Relaxed crystal structures

HfZr2O3 (P-62c), relaxed in r2SCAN:
{"group": "P-62c", "cell": {"a": 5.254, "c": 6.376}, "sites": [["Zr", "2a", 0, 0, 0], ["Hf", "2c", "1/3", "2/3", 0.25], ["Zr", "2d", "2/3", "1/3", 0.25], ["O", "6g", 0.4096, 0, 0]]}

Zr12O13 (Amm2), relaxed in r2SCAN:
{"group": "Amm2", "cell": {"a": 12.79, "b": 9.219, "c": 5.333}, "sites": [["Zr", "4c", 0.1281, 0, 0.0049], ["Zr", "4c", 0.3762, 0, 0.0049], ["Zr", "4d", 0, 0.3311, 0.9887], ["Zr", "8f", 0.2515, 0.3331, 0.0039], ["Zr", "4e", 0.5, 0.3336, 0.005], ["O", "4c", 0.1301, 0, 0.3991], ["O", "4c", 0.3756, 0, 0.4092], ["O", "8f", 0.1268, 0.2069, 0.8038], ["O", "8f", 0.3759, 0.2021, 0.8022], ["O", "2a", 0, 0, 0.7497]]}

Zr9O10 (Amm2), relaxed in r2SCAN:
{"group": "Amm2", "cell": {"a": 9.6, "b": 9.238, "c": 5.348}, "sites": [["Zr", "4c", 0.1702, 0, 0.005], ["Zr", "2b", 0.5, 0, 0.0051], ["Zr", "4d", 0, 0.3311, 0.9889], ["Zr", "8f", 0.3346, 0.3332, 0.0042], ["O", "4c", 0.173, 0, 0.3988], ["O", "2b", 0.5, 0, 0.4089], ["O", "8f", 0.1686, 0.2069, 0.8043], ["O", "4e", 0.5, 0.2018, 0.8024], ["O", "2a", 0, 0, 0.7493]]}

Hf4Zr2O11 (P-1), relaxed in r2SCAN:
{"group": "P-1", "cell": {"a": 15.373, "b": 5.212, "c": 5.274, "alpha": 89.52, "beta": 99.29, "gamma": 90.22}, "sites": [["Hf", "2i", 0.0915, 0.0436, 0.2082], ["Hf", "2i", 0.0919, 0.4593, 0.708], ["Hf", "2i", 0.2411, 0.9591, 0.7908], ["Hf", "2i", 0.2393, 0.544, 0.2895], ["Zr", "2i", 0.4232, 0.0513, 0.2161], ["Zr", "2i", 0.4243, 0.4615, 0.7087], ["O", "2i", 0.024, 0.3385, 0.3404], ["O", "2i", 0.0238, 0.1625, 0.8403], ["O", "2i", 0.3089, 0.6686, 0.6547], ["O", "2i", 0.3088, 0.832, 0.1508], ["O", "2i", 0.3541, 0.3406, 0.3348], ["O", "2i", 0.358, 0.1616, 0.8385], ["O", "2i", 0.1488, 0.7604, 0.4793], ["O", "2i", 0.148, 0.7432, 0.9787], ["O", "2i", 0.1835, 0.2441, 0.5205], ["O", "2i", 0.1835, 0.2593, 0.0195], ["O", "2i", 0.4837, 0.756, 0.4732]]}

Zr12O13 (C2), relaxed in r2SCAN:
{"group": "C2", "cell": {"a": 11.217, "b": 5.33, "c": 12.815, "beta": 124.78}, "sites": [["Zr", "4c", 0.0009, 0.005, 0.1281], ["Zr", "4c", 0.0007, 0.0038, 0.3766], ["Zr", "4c", 0.1716, 0.4958, 0.0866], ["Zr", "4c", 0.8364, 0.498, 0.1691], ["Zr", "4c", 0.1678, 0.5029, 0.3348], ["Zr", "4c", 0.8337, 0.504, 0.4172], ["O", "4c", 0.0018, 0.3991, 0.1307], ["O", "4c", 0.0013, 0.4078, 0.3761], ["O", "4c", 0.2076, 0.8036, 0.2318], ["O", "4c", 0.7935, 0.8034, 0.0257], ["O", "4c", 0.2022, 0.8012, 0.4758], ["O", "4c", 0.7988, 0.8007, 0.2733], ["O", "2a", 0, 0.7512, 0]]}

Zr9O10 (C2), relaxed in r2SCAN:
{"group": "C2", "cell": {"a": 11.238, "b": 5.346, "c": 19.246, "beta": 124.77}, "sites": [["Zr", "4c", 1.0005, 0.0054, 0.0828], ["Zr", "4c", 0.8297, 0.4959, 0.1102], ["Zr", "4c", 0.1653, 0.4978, 0.0554], ["Zr", "4c", 0.0017, 0.005, 0.2527], ["Zr", "4c", 0.1725, 0.4961, 0.2251], ["Zr", "4c", 0.8372, 0.4981, 0.2801], ["Zr", "4c", 0.001, 0.0039, 0.418], ["Zr", "4c", 0.1682, 0.5028, 0.3902], ["Zr", "4c", 0.8339, 0.504, 0.445], ["O", "4c", 1.0002, 0.3983, 0.0808], ["O", "4c", 0.7942, 0.8039, 0.0123], ["O", "4c", 0.2073, 0.8037, 0.1505], ["O", "4c", 0.0025, 0.3985, 0.2545], ["O", "4c", 0.2081, 0.8037, 0.3217], ["O", "4c", 0.7949, 0.8039, 0.185], ["O", "4c", 0.0016, 0.4074, 0.4176], ["O", "4c", 0.2021, 0.8012, 0.4838], ["O", "4c", 0.7995, 0.8008, 0.3493], ["O", "4c", 0.0008, 0.7505, 0.1675]]}

Zr9O10 (C2), relaxed in r2SCAN:
{"group": "C2", "cell": {"a": 11.237, "b": 5.344, "c": 9.62, "beta": 124.73}, "sites": [["Zr", "4c", 0.0006, 0.005, 0.1703], ["Zr", "4c", 0.1712, 0.4958, 0.1149], ["Zr", "4c", 0.8358, 0.498, 0.2246], ["Zr", "4c", 0.1672, 0.5029, 0.4453], ["Zr", "2b", 0, 0.0033, 0.5], ["O", "4c", 0.0013, 0.3988, 0.1737], ["O", "4c", 0.207, 0.8039, 0.3077], ["O", "4c", 0.7935, 0.8035, 0.0342], ["O", "4c", 0.7986, 0.8008, 0.3638], ["O", "2b", 0, 0.4068, 0.5], ["O", "2a", 0, 0.7509, 0]]}

Zr9O10 (Cm), relaxed in r2SCAN:
{"group": "Cm", "cell": {"a": 8.346, "b": 9.23, "c": 6.235, "beta": 98.89}, "sites": [["Zr", "2a", 0.505, 0, 0.5], ["Zr", "2a", 0.1658, 0, 0.1651], ["Zr", "2a", 0.8326, 0, 0.8348], ["Zr", "4b", 0.1656, 0.1714, 0.6725], ["Zr", "4b", 0.4988, 0.1655, 1.005], ["Zr", "4b", 0.8339, 0.1655, 0.3353], ["O", "2a", 0.2996, 0, 0.9062], ["O", "2a", 0.9623, 0, 0.5678], ["O", "2a", 0.6386, 0, 0.2334], ["O", "4b", 0.4391, 0.2061, 0.6384], ["O", "4b", 0.0984, 0.207, 0.2982], ["O", "4b", 0.7645, 0.2019, 0.9681], ["O", "2a", 0.2511, 0, 0.5024]]}

Zr9O10 (Pnma), relaxed in r2SCAN:
{"group": "Pnma", "cell": {"a": 5.402, "b": 28.183, "c": 6.272}, "sites": [["Zr", "4c", 0.2482, 0.25, 0.1189], ["Zr", "8d", 0.2354, 0.3622, 0.1323], ["Zr", "8d", 0.2359, 0.4725, 0.131], ["Zr", "8d", 0.236, 0.5825, 0.1314], ["Zr", "8d", 0.2349, 0.6921, 0.1298], ["O", "4c", 0.0504, 0.75, 0.3297], ["O", "8d", 0.0507, 0.6375, 0.3296], ["O", "8d", 0.0521, 0.5274, 0.3302], ["O", "8d", 0.052, 0.4174, 0.3298], ["O", "8d", 0.0455, 0.3091, 0.3333], ["O", "4c", 0.3758, 0.25, 0.4379]]}
